Relaxed structures: amorphous SiO2/HfO2 with an oxide layer of 50% Dy and 50% Te

Each slab has the added oxide between SiO2 below and HfO2 above. Learned potentials melted, quenched and relaxed it. DFT then relaxed only its middle, for up to 12 steps.

A slab (Dy4Hf24O110Si24Te4), relaxed in r2SCAN:
166
Lattice="10.5 0 0 0 10.5 0 0 0 30" pbc="T T F"
O 2.996 5.014 5.262
O 5.246 6.572 5.603
O 5.366 3.873 5.663
Si 4.455 5.193 5.965
O 0.257 4.085 6.227
O 7.318 8.254 6.198
Si 1.819 4.564 6.33
O 7.016 1.911 6.402
O 10.146 8.079 6.552
Si 5.887 7.631 6.688
O 3.101 0.407 6.783
Si 5.922 2.995 6.923
O 2.465 3.141 6.851
O 4.772 8.794 6.941
O 1.563 6.036 6.993
Si 8.675 8.676 7.035
O 8.685 10.321 7.084
Si 8.118 1.306 7.436
Si 0.922 7.451 7.432
O 2.119 8.527 7.369
Si 3.167 1.871 7.531
O 9.255 2.443 7.547
Si 3.418 9.474 7.516
O 4.248 5.209 7.623
O 4.739 2.2 7.679
Si 10.026 3.853 7.68
O 6.521 4.073 8.014
O 9.201 5.213 8.08
O 6.17 6.789 8.061
Si 5.619 5.339 8.533
O 8.483 7.932 8.461
O 0.644 3.569 8.834
O 7.323 1.287 8.85
O 0.328 7.123 8.926
O 2.486 1.594 8.987
Si 9.276 6.598 8.979
O 3.622 9.763 9.119
Si 2.833 0.361 10.004
O 2.754 4.599 10.066
O 5.358 5.151 10.079
Si 1.286 3.94 10.241
Si 7.444 1.509 10.489
O 8.751 6.354 10.504
O 1.518 10.238 10.673
O 9.013 1.205 10.92
O 7.06 3.066 10.882
Si 4.103 4.647 10.944
O 0.447 5.101 11.014
O 3.798 0.797 11.195
O 1.305 2.685 11.234
O 6.59 0.632 11.561
O 1.673 7.742 11.634
O 4.268 3.257 11.7
Si 9.573 5.585 11.709
O 4.004 5.853 12.031
Si 1.307 9.24 11.959
O 10.135 9.508 12.105
Si 9.521 0.528 12.309
O 8.671 4.429 12.332
Si 3.949 1.824 12.408
Si 7.234 3.695 12.392
Si 1.181 2.639 12.87
O 9.919 6.617 12.876
O 6.117 4.703 13.016
Dy 1.898 6.194 13.037
O 6.305 7.278 12.976
Dy 8.304 8.147 13.004
O 10.475 1.553 13.126
O 8.241 0.004 13.205
Si 5.237 6.111 13.192
Si 6.708 0.961 13.296
O 2.616 1.99 13.339
O 1.942 9.733 13.345
O 5.09 1.354 13.396
O 7.428 2.449 13.407
O 1.104 4.101 13.501
O 4.121 6.285 14.368
O 6.592 0.377 14.946
O 1.627 7.236 14.916
O 9.013 8.079 14.965
Dy 2.156 9.789 15.44
Hf 10.431 7.152 15.971
O 1.471 1.322 16.098
Te 7.855 9.968 16.106
Te 2.581 2.824 16.16
Te 8.451 3.837 16.321
Hf 3.36 6.66 16.29
O 6.709 8.54 16.265
O 4.125 1.839 16.37
O 3.726 8.615 16.406
O 9.742 5.204 16.553
O 0.515 8.915 16.7
O 4.66 5.206 16.756
O 9.371 2.345 16.875
O 1.55 6.171 17.211
O 7.073 0.076 17.881
Te 5.7 1.904 17.934
O 7.466 4.194 17.939
O 2.046 3.06 18.008
Dy 5.419 8.824 18.041
O 9.475 7.275 18.223
O 4.051 6.993 18.378
O 6.68 7.006 18.379
O 9.496 0.22 18.513
O 4.58 0.458 18.563
Hf 5.492 5.423 18.577
Hf 0.257 1.848 18.735
O 4.753 3.409 18.725
Hf 0.292 5.649 18.74
Hf 0.129 9.027 18.695
O 1.563 10.456 18.786
O 10.04 3.765 18.902
O 6.904 1.999 19.602
O 1.194 7.594 19.561
Hf 7.982 0.165 19.888
O 1.83 5.19 19.92
Hf 7.973 7.197 19.896
Hf 3.089 0.327 20.023
Hf 3.026 3.523 19.952
Hf 8.257 3.775 19.958
O 6.885 8.997 19.966
Hf 2.978 7.012 20.058
O 1.656 2.005 20.218
O 6.961 5.301 20.182
O 9.359 1.881 20.42
O 4.268 5.366 20.401
O 9.432 5.611 20.406
O 3.843 8.927 20.361
O 9.393 8.952 20.411
O 4.162 1.922 20.593
O 2.971 0.189 22.107
O 8.222 0.19 22.097
O 2.972 3.668 22.106
O 8.223 3.667 22.098
O 2.985 7.178 22.102
O 8.236 7.178 22.093
O 0.252 0.18 22.303
O 5.5 0.18 22.302
O 0.252 3.673 22.304
O 5.501 3.673 22.302
O 0.263 7.176 22.294
O 5.511 7.177 22.29
Hf 4.384 1.927 22.593
Hf 9.636 1.926 22.587
Hf 4.396 5.426 22.584
Hf 9.648 5.424 22.58
Hf 4.395 8.927 22.586
Hf 9.648 8.927 22.578
Hf 1.726 0.177 23.694
Hf 6.979 0.178 23.685
Hf 1.727 3.673 23.693
Hf 6.979 3.673 23.686
Hf 1.734 7.175 23.687
Hf 6.985 7.176 23.678
O 8.28 5.425 24.048
O 8.281 8.929 24.047
O 0.578 1.926 24.116
O 3.022 1.929 24.075
O 5.831 1.928 24.115
O 8.272 1.928 24.066
O 0.589 5.429 24.111
O 3.03 5.425 24.057
O 5.84 5.431 24.107
O 0.588 8.923 24.109
O 3.03 8.929 24.058
O 5.841 8.924 24.108

A slab (Dy4Hf24O110Si24Te4), relaxed in r2SCAN:
166
Lattice="10.5 0 0 0 10.5 0 0 0 30" pbc="T T F"
O 10.183 8.895 5.329
O 0.717 1.18 5.552
O 9.416 6.224 5.6
O 10.373 3.712 5.678
O 7.665 4.291 5.949
O 4.187 0.811 6.047
Si 0.645 10.102 6.024
O 5.076 3.48 6.092
Si 9.2 7.764 6.095
O 7.568 8.087 6.148
O 2.51 2.918 6.229
O 2.205 9.547 6.18
Si 9.216 4.729 6.254
Si 0.905 2.618 6.354
O 4.89 8.663 6.502
Si 3.995 2.358 6.621
Si 6.223 4.49 6.697
O 5.842 6.102 6.659
Si 3.746 9.859 6.72
Si 6.169 7.696 6.957
O 10.27 10.38 7.357
O 9.73 7.758 7.63
O 9.373 4.705 7.884
O 0.59 2.769 7.974
O 4.166 2.169 8.241
O 6.368 3.982 8.225
O 3.679 10.112 8.34
Si 9.988 9.17 8.371
O 6.127 0.39 8.522
O 6.428 7.874 8.581
Si 10.389 3.931 8.896
Si 4.596 0.791 9.003
O 0.977 9.071 8.991
O 8.571 9.499 9.048
O 1.136 4.884 9.327
Si 7.162 10.094 9.66
Si 5.902 4.346 9.757
Si 6.765 7.381 10.062
O 4.405 3.87 10.219
O 6.014 5.929 10.182
O 9.623 3.445 10.272
O 4.577 1.21 10.548
O 6.918 3.355 10.543
O 8.298 7.127 10.455
O 2.09 7.152 10.527
Si 1.372 8.623 10.528
Si 1.436 5.651 10.748
O 6.456 8.906 10.657
O 7.673 0.651 10.763
Si 3.955 2.628 11.161
Si 8.317 3.506 11.289
O 10.424 5.957 11.252
O 10.433 8.533 11.317
O 2.284 9.744 11.28
O 2.422 2.005 11.409
Si 9.494 7.228 11.537
O 2.077 4.633 11.794
O 8.117 4.822 12.169
Si 2.325 0.529 12.282
Si 7.802 0.863 12.368
O 8.68 2.306 12.35
O 4.524 2.89 12.654
Dy 0.783 3.146 12.748
O 6.295 1.024 12.93
O 8.933 7.058 13.044
O 0.951 0.807 13.053
O 3.666 0.522 13.237
O 8.573 10.335 13.291
Si 8.761 5.487 13.523
Si 4.919 1.584 13.582
O 10.185 4.721 13.763
O 5.264 7.162 13.949
Te 6.18 8.778 14.317
Dy 9.886 0.569 14.882
O 0.784 2.595 14.944
O 7.986 5.22 14.881
O 5.15 1.932 15.104
O 2.753 6.617 15.09
Te 4.529 5.738 15.183
O 7.555 7.939 15.228
O 8.522 2.095 15.531
O 0.23 7.682 15.566
Dy 9.624 3.938 15.846
O 5.171 9.423 15.78
Si 1.722 7.214 16.233
O 1.08 0.485 16.474
Te 1.966 2.171 16.537
Dy 6.633 2.593 16.619
O 5.04 6.806 16.622
Te 9.065 7.815 16.588
O 8.831 9.719 16.572
O 4.954 4.336 16.746
O 2.319 8.563 16.911
O 1.513 5.994 17.255
O 8.128 4.045 17.384
O 0.768 3.349 17.462
Hf 4.626 8.624 17.574
O 10.086 8.416 18.256
O 7.047 1.163 18.363
O 2.442 1.369 18.384
O 6.452 8.884 18.447
Hf 1.473 9.902 18.406
Hf 4.89 5.262 18.591
O 6.681 6.249 18.738
O 3.759 6.999 18.67
Hf 8.3 10.051 18.742
O 10.129 0.528 18.797
O 9.947 5.698 18.911
O 3.423 9.555 18.919
Hf 1.379 4.893 18.956
O 3.284 4.039 19.192
Hf 8.08 4.823 19.17
O 6.152 3.728 19.271
O 1.292 8.649 20.073
Hf 6.678 2.033 20.179
Hf 2.925 2.197 20.18
O 8.543 3.185 20.227
O 1.027 3.306 20.177
Hf 10.115 7.363 20.162
O 8.412 8.619 20.196
Hf 10.13 1.876 20.292
Hf 6.555 7.606 20.297
Hf 3.271 7.912 20.387
O 4.788 1.419 20.552
O 1.432 6.14 20.589
O 8.281 0.701 20.655
O 1.44 0.846 20.744
O 4.916 6.1 20.71
O 8.322 6.164 20.783
O 5 8.735 20.785
O 3.118 2.018 22.358
O 6.618 2.015 22.358
O 10.124 2.02 22.36
O 3.117 7.267 22.357
O 6.621 7.264 22.354
O 10.129 7.27 22.357
O 3.115 4.74 22.555
O 6.617 4.738 22.551
O 10.118 4.741 22.551
O 3.119 9.991 22.558
O 6.618 9.988 22.552
O 10.12 9.991 22.557
Hf 1.369 0.606 22.844
Hf 4.868 0.604 22.843
Hf 8.368 0.602 22.843
Hf 1.367 5.857 22.841
Hf 4.866 5.852 22.837
Hf 8.367 5.853 22.839
Hf 3.114 3.267 23.943
Hf 6.615 3.266 23.943
Hf 10.118 3.269 23.944
Hf 3.119 8.516 23.943
Hf 6.618 8.514 23.941
Hf 10.121 8.518 23.945
O 1.368 1.976 24.316
O 4.866 1.971 24.316
O 8.364 1.971 24.315
O 1.368 7.224 24.317
O 4.869 7.219 24.31
O 8.369 7.221 24.31
O 1.364 4.418 24.37
O 4.866 4.412 24.364
O 8.366 4.413 24.366
O 1.37 9.666 24.373
O 4.87 9.661 24.368
O 8.366 9.662 24.369

A slab (Dy4Hf24O110Si24Te4), relaxed in r2SCAN:
166
Lattice="10.5 0 0 0 10.5 0 0 0 30" pbc="T T F"
O 1.71 0.561 5.446
O 2.025 3.406 5.574
O 2.77 6.049 5.836
O 9.518 6.581 5.826
O 8.828 3.955 5.885
O 4.935 7.755 5.949
O 10.242 9.147 5.92
O 2.35 8.626 5.954
Si 1.447 2 6.167
O 10.325 1.927 6.29
Si 1.227 9.735 6.289
O 7.623 1.511 6.395
Si 3.375 7.465 6.404
Si 2.111 4.739 6.55
O 7.717 8.217 6.5
Si 9.323 7.994 6.608
Si 8.882 2.516 6.662
Si 9.522 5.212 6.668
Si 6.15 8.318 6.92
O 0.576 4.932 7.048
O 5.924 9.937 7.013
Si 6.875 0.625 7.561
O 2.175 1.933 7.624
O 3.033 4.495 7.845
O 1.116 10.161 7.879
O 8.635 5.38 8.036
O 3.365 7.484 8.03
O 9.944 7.774 8.114
O 8.842 2.826 8.259
O 5.944 7.46 8.3
O 8.086 10.448 8.406
O 5.98 1.523 8.553
Si 1.67 0.915 8.777
Si 8.258 4.146 9.011
Si 4.543 7.228 9.119
O 6.67 3.954 9.235
Si 3.374 4.404 9.407
O 2.883 0.297 9.623
Si 5.808 2.67 9.681
O 4.276 3.109 9.695
Si 10.095 7.909 9.733
O 0.752 1.792 9.801
O 4.226 5.762 9.801
Si 8.265 10.256 10
O 1.117 7.712 10.247
O 9.59 9.387 10.22
O 2.072 4.091 10.332
O 4.636 8.278 10.344
O 9.011 4.19 10.421
O 9.049 6.906 10.452
O 6.901 9.566 10.592
O 8.492 1.13 10.813
Si 1.385 2.754 10.973
Si 2.975 0.271 11.237
O 6.207 2.25 11.186
Si 5.466 9.312 11.287
O 4.558 0.125 11.538
O 6.809 6.061 11.672
O 2.425 1.743 11.751
Si 8.296 6.576 11.845
Si 1.725 7.946 11.795
O 2.137 9.566 11.865
Si 7.506 1.705 11.996
Si 9.339 3.967 11.978
O 0.315 3.29 12.061
O 2.981 7.027 12.155
O 8.289 2.959 12.673
O 9.249 5.447 12.673
Dy 4.872 6.16 12.662
O 5.583 8.588 12.735
O 0.508 7.732 12.801
O 8.268 7.873 12.839
O 7.201 0.539 13.044
O 4.354 4.178 13.29
Te 8.759 9.577 13.541
Te 3.788 2.656 14.146
Si 5.754 8.599 14.379
O 5.74 6.992 14.644
Dy 0.132 6.731 14.669
O 7.271 9.186 14.799
O 9.86 8.865 14.949
O 2.283 3.529 14.959
O 4.523 9.245 15.156
O 5.041 2.564 15.48
O 2.062 7.094 15.723
O 10.379 4.68 15.774
Te 0.731 3.062 16.214
O 8.985 6.83 16.251
Hf 2.985 8.778 16.463
O 8.915 0.324 16.581
O 2.394 0.139 16.715
O 7.19 4.591 16.688
Hf 8.707 8.863 16.727
Dy 6.05 6.558 16.837
O 4.365 5.046 16.922
Hf 5.648 3.405 17.215
Hf 9.021 5.201 17.515
Hf 2.514 5.867 17.511
O 9.626 3.191 17.641
O 4.286 7.733 17.62
O 6.945 8.545 17.574
O 1.78 3.757 17.653
O 6.961 1.981 17.953
O 1.948 7.984 18.135
O 4.037 2.353 18.182
Hf 8.849 1.239 18.282
O 0.374 5.976 18.34
Hf 2.471 1.067 18.49
O 0.481 1.391 18.503
O 9.573 8.87 18.515
O 7.593 6.328 18.559
Te 5.762 0.504 19.013
O 5.912 4.226 19.243
O 3.288 5.796 19.285
O 3.139 10.001 19.384
O 7.609 10.438 19.377
Hf 0.337 7.609 19.487
O 9.073 4.529 19.668
Hf 3.756 8.073 19.671
Hf 7.376 8.311 19.653
Hf 0.144 3.115 19.778
Dy 3.879 3.78 19.918
O 5.528 9.276 19.948
O 2.078 2.418 20.241
Hf 7.287 5.172 20.221
O 9.248 1.923 20.319
O 5.481 1.73 20.389
O 5.88 6.911 20.368
O 8.986 7.198 20.449
O 2.025 7.506 20.535
O 0.342 3.295 22.025
O 3.848 3.291 22.031
O 7.349 3.299 22.037
O 0.347 8.541 22.022
O 3.857 8.54 22.027
O 7.364 8.546 22.03
O 0.35 0.767 22.215
O 3.855 0.764 22.219
O 7.354 0.768 22.226
O 0.352 6.013 22.223
O 3.853 6.012 22.227
O 7.353 6.019 22.233
Hf 2.101 1.88 22.504
Hf 5.604 1.883 22.517
Hf 9.101 1.887 22.511
Hf 2.103 7.126 22.509
Hf 5.604 7.131 22.516
Hf 9.106 7.134 22.512
Hf 0.349 4.543 23.615
Hf 3.849 4.542 23.619
Hf 7.35 4.548 23.623
Hf 0.353 9.795 23.605
Hf 3.855 9.794 23.609
Hf 7.358 9.796 23.615
O 2.104 0.44 24.03
O 5.603 0.44 24.039
O 9.106 0.446 24.037
O 2.094 3.246 23.98
O 5.596 3.249 23.993
O 9.102 3.253 23.989
O 2.1 5.689 24.043
O 5.598 5.692 24.047
O 9.103 5.697 24.044
O 2.103 8.498 23.975
O 5.609 8.499 23.985
O 9.113 8.502 23.988

A slab (Dy4Hf24O110Si24Te4), relaxed in r2SCAN:
166
Lattice="10.5 0 0 0 10.5 0 0 0 30" pbc="T T F"
O 8.546 9.016 5.281
O 9.991 1.163 5.478
O 8.214 6.169 5.511
O 1.482 3.083 5.906
O 9.409 3.753 5.924
Si 7.879 7.685 6.045
Si 9.007 10.452 6.033
O 6.736 4.058 6.107
O 7.59 0.715 6.249
O 2.165 5.665 6.19
O 6.249 7.796 6.2
Si 10.462 2.546 6.267
Si 8.198 4.75 6.354
O 4.088 3.887 6.527
O 3.49 7.952 6.493
Si 2.477 4.132 6.674
O 5.176 10.099 6.716
Si 4.969 8.501 6.938
Si 2.273 7.023 7.088
O 0.841 7.789 7.137
Si 5.566 3.624 7.155
Si 6.334 0.602 7.268
O 9.816 9.944 7.358
O 5.664 2.043 7.468
O 8.616 7.689 7.482
O 10.492 2.224 7.85
Si 10.016 8.405 7.859
O 8.33 4.993 7.97
O 2.137 4.033 8.259
O 4.992 8.235 8.527
O 6.987 0.029 8.633
O 5.89 4.426 8.554
O 2.608 6.528 8.613
Si 7.31 4.896 9.235
Si 0.093 1.657 9.343
Si 2.478 5.136 9.401
O 10.14 8.217 9.434
O 1.108 0.402 9.458
O 9.095 1.244 9.719
O 2.621 8.871 9.827
Si 4.229 8.564 9.926
Si 7.757 0.416 9.994
O 3.833 4.656 10.136
O 7.735 3.674 10.206
O 7.333 6.176 10.234
O 4.052 1.975 10.476
O 0.604 2.691 10.464
O 1.318 5.172 10.544
O 4.875 9.93 10.532
Si 1.679 9.934 10.625
O 8.246 9.584 10.761
O 6.804 1.337 10.919
Si 9.585 8.68 10.876
O 4.448 7.337 10.953
Si 4.048 3.441 11.178
Si 4.205 0.637 11.401
Si 7.007 2.867 11.409
Si 1.133 3.825 11.462
O 0.414 9.375 11.499
O 2.64 0.156 11.715
O 5.571 3.565 11.787
Si 7.754 6.539 11.78
O 9.099 7.447 11.777
O 2.636 3.498 12.066
Si 4.877 7.274 12.524
O 6.51 7.28 12.507
O 8.092 2.806 12.621
O 0.048 4.056 12.628
O 8.194 5.316 12.722
O 4.8 0.899 12.849
Si 9.022 4.019 13.234
O 4.324 5.843 13.183
O 4.119 8.406 13.348
Te 2.776 5.869 14.322
Dy 3.742 10.23 14.32
O 1.54 10.471 14.691
O 9.102 3.84 14.81
O 2.863 4.152 14.925
Te 6.928 1.984 15.212
O 6.059 3.602 15.283
O 5.908 7.408 15.318
O 5.494 0.77 15.597
Te 7.595 8.071 15.71
O 3.433 6.433 16.022
Te 1.03 0.994 16.13
O 2.802 1.652 16.392
O 8.429 6.554 16.353
O 3.991 9.368 16.492
Dy 4.33 4.154 16.707
Dy 8.618 4.43 16.848
O 7.759 2.221 16.929
Hf 4.778 7.598 17.099
O 6.758 8.85 17.231
Hf 4.33 0.693 17.373
O 0.886 10.153 17.423
O 5.714 5.671 17.512
O 5.219 2.483 17.72
O 10.138 4.477 18.379
O 3.184 4.295 18.655
O 3.044 7.614 18.701
O 3.053 0.289 18.92
O 5.64 0.317 18.897
O 7.601 4.073 18.92
O 0.402 7.579 18.943
O 8.144 0.453 19.04
Hf 6.853 2.102 18.998
Dy 1.439 5.674 19.039
O 5.531 7.679 19.047
O 8.076 7.501 19.131
Hf 1.631 9.191 19.103
Hf 6.726 5.929 19.32
Hf 6.902 9.249 19.438
O 10.434 2.354 20.281
Hf 9.339 4.047 20.344
O 5.298 2.4 20.35
O 0.117 9.579 20.382
Hf 3.895 3.924 20.494
O 5.225 5.61 20.53
Hf 4.088 7.519 20.536
Hf 9.541 7.517 20.502
Hf 4.194 0.589 20.57
Hf 9.436 0.712 20.586
O 0.006 5.684 20.704
O 5.333 9.305 20.843
O 7.939 2.296 20.896
O 2.746 5.803 20.93
O 2.74 9.15 20.916
O 2.865 2.23 21.016
O 8.004 5.746 20.964
O 8.127 9.239 21.031
O 3.922 0.511 22.619
O 9.174 0.513 22.628
O 3.921 4.015 22.621
O 9.171 4.016 22.628
O 3.923 7.514 22.62
O 9.173 7.512 22.627
O 1.394 0.518 22.819
O 6.646 0.52 22.819
O 1.393 4.018 22.816
O 6.645 4.019 22.819
O 1.395 7.517 22.818
O 6.647 7.519 22.821
Hf 2.508 2.269 23.104
Hf 7.76 2.269 23.111
Hf 2.509 5.768 23.104
Hf 7.761 5.769 23.113
Hf 2.51 9.268 23.105
Hf 7.762 9.269 23.112
Hf 5.173 0.517 24.205
Hf 10.426 0.517 24.211
Hf 5.173 4.018 24.205
Hf 10.426 4.017 24.21
Hf 5.173 7.518 24.206
Hf 10.426 7.517 24.21
O 1.072 2.269 24.632
O 3.879 2.266 24.575
O 6.32 2.268 24.632
O 9.13 2.269 24.584
O 1.073 5.767 24.631
O 3.88 5.769 24.576
O 6.32 5.768 24.633
O 9.131 5.769 24.586
O 1.072 9.269 24.631
O 3.88 9.266 24.577
O 6.32 9.27 24.632
O 9.132 9.265 24.585

A slab (Dy4Hf24O110Si24Te4), relaxed in r2SCAN:
166
Lattice="10.5 0 0 0 10.5 0 0 0 30" pbc="T T F"
O 1.194 2.421 5.472
O 9.444 0.815 5.831
O 3.773 2.955 5.897
O 1.853 4.984 5.854
O 1.628 7.661 5.949
O 5.391 8.342 6.105
O 7.312 9.922 6.13
O 5.031 0.62 6.245
Si 2.246 3.444 6.189
O 3.962 6.274 6.175
Si 0.433 1.247 6.293
O 1.341 10.381 6.25
O 9.752 8.802 6.42
Si 2.404 6.354 6.544
O 6.418 5.698 6.676
Si 0.856 8.887 6.688
Si 5.823 9.786 6.719
Si 8.786 10.09 6.683
Si 4.861 2.137 6.804
O 6.269 3.005 6.816
Si 5.295 6.881 6.819
Si 6.443 4.4 7.668
O 0.125 1.775 7.797
O 2.088 3.343 7.788
O 2.34 6.485 8.173
O 1.108 8.76 8.285
O 5.719 9.681 8.348
O 8.699 10.322 8.298
O 4.353 1.982 8.355
O 5.27 7.155 8.421
O 5.158 4.375 8.664
O 7.704 4.504 8.699
Si 0.986 2.712 8.777
Si 1.553 7.498 9.187
Si 5.941 8.342 9.276
Si 4.469 3.153 9.444
O 0.121 3.906 9.424
O 7.523 8.349 9.637
Si 8.223 9.837 9.746
O 1.454 1.673 9.912
O 0.426 6.58 9.904
O 3.15 3.767 10.124
O 7.122 0.385 10.286
Si 7.742 4.408 10.404
O 2.507 8.107 10.35
Si 0.164 5.1 10.518
O 5.322 2.441 10.601
O 5.075 8.617 10.585
O 3.342 0.13 10.837
O 7.835 2.823 10.849
O 9.465 9.811 10.76
O 9.102 5.098 11.005
Si 6.662 1.698 11.058
Si 3.611 9.046 11.093
Si 2.1 1.076 11.255
O 6.472 4.986 11.263
O 1.313 4.717 11.643
Si 2.74 3.877 11.696
O 1.088 0.123 12.067
O 2.452 2.35 12.209
Si 10.032 10.251 12.203
O 4.038 4.398 12.481
O 6.34 1.274 12.579
Si 5.516 5.155 12.632
O 5.035 6.704 12.584
O 9.277 1.13 12.688
O 3.648 8.876 12.698
O 9.946 8.973 13.184
Si 4.077 7.55 13.554
Te 8.866 2.705 13.689
O 7.46 9.616 13.785
Si 6.664 0.47 13.941
O 2.603 6.841 13.89
O 6.221 4.803 14.019
O 7.61 1.66 14.726
O 10.192 2.693 14.906
Te 9.031 8.656 14.851
O 5.477 0.409 15.023
O 4.72 7.867 14.976
O 0.055 7.337 15.199
Te 1.836 7.963 15.281
O 9.839 10.125 15.605
Te 3.324 1.636 15.737
O 4.773 3.07 16.044
Dy 5.905 5.133 16.285
O 2.045 2.856 16.389
O 2.076 0.157 16.524
Dy 0.184 1.366 16.624
Hf 6.33 1.784 16.569
O 2.424 6.87 16.62
Dy 5.672 8.883 16.634
O 7.385 3.485 16.724
O 6.925 7.056 16.813
O 7.244 10.475 16.895
O 4.265 1.028 17.373
O 4.006 5.406 18.249
O 9.218 1.697 18.31
O 3.973 8.689 18.252
Dy 2.563 3.638 18.472
O 9.052 5.269 18.492
O 1.384 8.72 18.511
O 9.061 8.722 18.474
O 1.418 1.601 18.564
O 6.614 1.803 18.602
O 6.557 5.135 18.554
O 1.31 5.365 18.557
Hf 2.604 10.341 18.594
Hf 2.626 6.962 18.702
Hf 7.862 6.98 18.748
O 6.56 8.788 18.718
Hf 7.954 3.564 18.807
Hf 7.948 10.412 18.855
O 4.203 3.353 19.907
O 4.147 0.107 19.978
Hf 5.202 5.232 20.008
Hf 0.015 8.707 20.046
Hf 0.091 1.743 20.093
Hf 10.491 5.265 20.056
Hf 5.165 8.729 20.098
Hf 5.337 1.746 20.167
O 9.409 3.443 20.225
O 4.078 7 20.24
O 9.442 0.009 20.271
O 9.368 7 20.28
O 6.683 0.027 20.539
O 1.409 3.48 20.486
O 6.699 3.493 20.53
O 6.622 6.934 20.451
O 1.413 7.02 20.494
O 1.485 10.428 20.477
O 0.278 1.738 22.171
O 5.528 1.736 22.172
O 0.277 5.239 22.17
O 5.527 5.239 22.171
O 0.277 8.74 22.169
O 5.526 8.737 22.17
O 2.806 1.73 22.367
O 8.055 1.732 22.368
O 2.805 5.229 22.366
O 8.056 5.23 22.369
O 2.805 8.73 22.367
O 8.055 8.73 22.366
Hf 1.693 3.48 22.655
Hf 6.943 3.482 22.656
Hf 1.693 6.981 22.653
Hf 6.943 6.98 22.655
Hf 1.692 10.48 22.656
Hf 6.942 10.48 22.654
Hf 4.278 1.729 23.757
Hf 9.529 1.731 23.757
Hf 4.278 5.23 23.756
Hf 9.529 5.23 23.755
Hf 4.279 8.729 23.755
Hf 9.528 8.73 23.756
O 0.324 3.486 24.125
O 5.573 3.484 24.128
O 0.324 6.986 24.126
O 5.574 6.985 24.128
O 0.324 10.485 24.129
O 5.574 10.482 24.127
O 3.132 3.479 24.181
O 8.383 3.48 24.184
O 3.133 6.979 24.179
O 8.384 6.98 24.18
O 3.133 10.479 24.181
O 8.383 10.48 24.18
